Relaxed surfaces of TeCd2Se3Hg2 (P-4m2)

Miller indices refer to the conventional cell with roughly a = 4.4 Å, c = 12.6 Å. A slab's termination, or an adsorbate's site, needn't be the most stable one. Unless it was free, the lattice is the bulk crystal's, which may come from another functional.

A (001) slab (4 Cd, 4 Hg, 6 Se and 2 Te atoms), relaxed in r2SCAN+rVV10 with the first 6 atoms held:
16
Lattice="6.2524 0 0 0 6.2524 0 0 0 26.7306" pbc="T T F"
Se 3.126 0 11.675
Se 0 3.126 11.675
Cd 4.689 1.563 13.146
Cd 1.563 4.689 13.146
Te 0 0 14.856
Te 3.126 3.126 14.856
Hg 4.689 1.563 8.451
Se 2.958 3.295 8.579
Se 0.168 6.084 8.579
Hg 1.563 1.563 10.143
Hg 4.689 4.689 10.143
Cd 1.563 1.563 16.589
Cd 4.689 4.689 16.589
Se 3.294 0.167 18.134
Se 6.085 2.959 18.134
Hg 1.563 4.689 18.265

A (114) slab (10 Cd, 10 Hg, 15 Se and 5 Te atoms), relaxed in r2SCAN+rVV10:
40
Lattice="6.2524 0 0 0 17.5757 0 0 0 23.4048" pbc="T T F"
Te 0.088 8.782 6.89
Se 0.104 4.116 7.105
Se 6.143 13.124 7.182
Se 6.23 17.404 7.237
Cd 5.237 6.379 7.685
Hg 5.037 2.056 7.944
Cd 4.911 10.934 7.86
Hg 4.933 15.296 8.009
Cd 1.513 4.11 9.338
Hg 1.349 13.058 9.337
Te 3.041 6.472 9.372
Cd 1.391 8.771 9.376
Hg 1.356 17.358 9.461
Se 3.017 1.931 9.579
Se 2.962 10.911 9.557
Se 2.948 15.204 9.665
Se 6.183 8.691 11.63
Cd 4.596 1.911 11.713
Te 6.207 4.23 11.702
Cd 4.596 6.55 11.692
Hg 4.639 10.894 11.656
Se 6.226 13.018 11.702
Hg 4.639 15.143 11.749
Se 6.183 17.346 11.775
Se 2.948 10.833 13.74
Se 3.017 6.53 13.826
Se 2.962 15.125 13.848
Hg 1.356 8.678 13.944
Te 3.041 1.989 14.033
Cd 1.391 17.266 14.029
Cd 1.513 4.351 14.066
Hg 1.349 12.978 14.067
Hg 4.933 10.741 15.396
Hg 5.037 6.404 15.46
Cd 4.911 15.102 15.545
Cd 5.237 2.082 15.72
Se 6.23 8.632 16.168
Se 6.143 12.912 16.223
Se 0.104 4.345 16.3
Te 0.088 17.255 16.514

A (001) slab (2 Cd, 2 Hg, 3 Se and 1 Te atoms), relaxed in r2SCAN+rVV10 with the first 3 atoms held:
8
Lattice="4.4211 0 0 0 4.4211 0 0 0 25.2283" pbc="T T F"
Se 2.211 2.211 11.675
Cd 2.211 0 13.146
Te 0 0 14.856
Hg 2.211 0 7.182
Se 0 0 8.638
Hg 0 2.211 10.227
Cd 0 2.211 16.696
Se 2.211 2.211 18.022

A (100) slab (6 Cd, 6 Hg, 9 Se and 3 Te atoms), relaxed in r2SCAN+rVV10 with the first 8 atoms held:
24
Lattice="4.4211 0 0 0 12.3506 0 0 0 25.4327" pbc="T T F"
Te 0 0 11.611
Cd 2.211 1.711 11.611
Se 0 6.175 11.611
Hg 2.211 7.666 11.611
Se 2.211 3.182 13.822
Hg 0 4.684 13.822
Se 2.211 9.169 13.822
Cd 0 10.64 13.822
Te 0 12.264 6.854
Se 0 6.124 7.041
Cd 2.211 1.252 7.798
Hg 2.211 7.295 7.796
Cd 0 10.789 9.226
Hg 0 4.789 9.305
Se 2.211 3.239 9.464
Se 2.211 9.292 9.475
Se 0 6.302 15.927
Cd 2.211 1.729 16.074
Te 0 12.334 16.077
Hg 2.211 7.825 16.158
Hg 0 4.288 17.589
Cd 0 10.205 17.841
Se 2.211 3.125 18.308
Se 2.211 9.004 18.503

A (110) slab (8 Cd, 8 Hg, 12 Se and 4 Te atoms), relaxed in r2SCAN+rVV10:
32
Lattice="6.2524 0 0 0 12.3506 0 0 0 26.8847" pbc="T T F"
Te 2.91 0.169 8.453
Hg 4.671 4.731 8.609
Cd 4.814 10.695 8.567
Se 0.152 3.003 8.739
Se 2.923 6.441 8.772
Se 0.257 8.913 8.782
Cd 4.606 1.635 10.222
Cd 1.645 10.682 10.246
Hg 1.544 4.717 10.329
Hg 4.708 7.708 10.405
Se 3.158 3.18 11.844
Te 6.19 12.288 11.824
Se 3.166 9.281 11.922
Se 6.194 6.116 11.954
Cd 1.572 1.668 13.296
Hg 1.512 7.74 13.306
Hg 4.638 4.611 13.579
Cd 4.699 10.682 13.588
Se 3.068 6.235 14.93
Se 0.039 3.07 14.963
Se 0.031 9.17 15.041
Te 3.064 0.063 15.061
Hg 1.582 4.642 16.479
Cd 4.771 1.668 16.639
Hg 4.67 7.633 16.555
Cd 1.48 10.715 16.663
Se 3.383 3.438 18.102
Se 6.049 5.91 18.112
Se 3.278 9.348 18.146
Cd 1.688 1.655 18.317
Hg 1.545 7.619 18.276
Te 6.036 12.182 18.432

A (100) slab (12 Cd, 12 Hg, 18 Se and 6 Te atoms), relaxed in r2SCAN+rVV10:
48
Lattice="4.4211 0 0 0 24.7012 0 0 0 27.6433" pbc="T T F"
Te 0 24.593 6.881
Se 0 5.997 6.994
Hg 2.211 7.099 7.752
Cd 2.211 1.119 7.905
Cd 0 22.839 9.105
Hg 0 4.525 9.2
Se 2.211 21.391 9.154
Se 2.211 9.198 9.349
Se 2.211 15.918 9.321
Se 2.211 3.122 9.588
Cd 0 10.441 9.878
Hg 0 17.042 10.186
Se 0 6.194 11.406
Cd 2.211 14.368 11.407
Te 0 12.597 11.542
Hg 2.211 20.442 11.505
Te 0 24.625 11.467
Cd 2.211 1.597 11.825
Hg 2.211 7.604 11.794
Se 0 18.904 11.986
Hg 0 4.782 13.68
Se 2.211 9.37 13.715
Cd 0 10.852 13.794
Se 2.211 15.605 13.781
Cd 0 23.202 13.85
Se 2.211 3.254 13.862
Se 2.211 21.721 13.929
Hg 0 17.132 13.963
Se 0 6.553 15.657
Cd 2.211 13.947 15.819
Hg 2.211 19.955 15.849
Te 0 0.247 16.101
Hg 2.211 8.092 16.139
Cd 2.211 2.018 16.237
Te 0 12.275 16.176
Se 0 18.544 16.238
Hg 0 4.691 17.457
Cd 0 22.791 17.765
Se 2.211 15.473 18.055
Se 2.211 3.568 18.322
Se 2.211 21.549 18.294
Hg 0 16.876 18.443
Se 2.211 9.041 18.489
Cd 0 10.489 18.539
Cd 2.211 13.469 19.738
Hg 2.211 19.45 19.891
Se 0 18.348 20.649
Te 0 12.243 20.762
